Relaxed structures from a DFT study of gaseous TaCl3Br; name: bromotrichlorotantalum

They can include metastable forms and fragments. An ion may have rearranged or come apart. Learned potentials proposed many of the starting structures.

The neutral form of TaCl3Br (1 Br, 3 Cl and 1 Ta atoms, doublet), relaxed in ωB97X-D3(BJ):
5
pbc="F F F"
Ta 0.038 -0.005 0.004
Cl 0.732 -1.932 -0.984
Cl 1.147 1.962 -0.266
Cl 0.213 -0.44 2.229
Br -2.129 0.416 -0.984

The cation of TaCl3Br (1 Br, 3 Cl and 1 Ta atoms, charge +1, singlet), relaxed in ωB97X-D3(BJ):
5
pbc="F F F"
Ta 0.027 -0.005 0.01
Cl 0.898 -1.748 -1.017
Cl 1.275 1.772 -0.363
Cl -0.066 -0.398 2.175
Br -2.134 0.379 -0.805

The anion of TaCl3Br (1 Br, 3 Cl and 1 Ta atoms, charge -1, triplet), relaxed in ωB97X-D3(BJ):
5
pbc="F F F"
Ta 0.039 -0.011 0.012
Cl 0.927 -1.892 -1.123
Cl 1.347 1.911 -0.455
Cl -0.004 -0.476 2.335
Br -2.309 0.469 -0.768
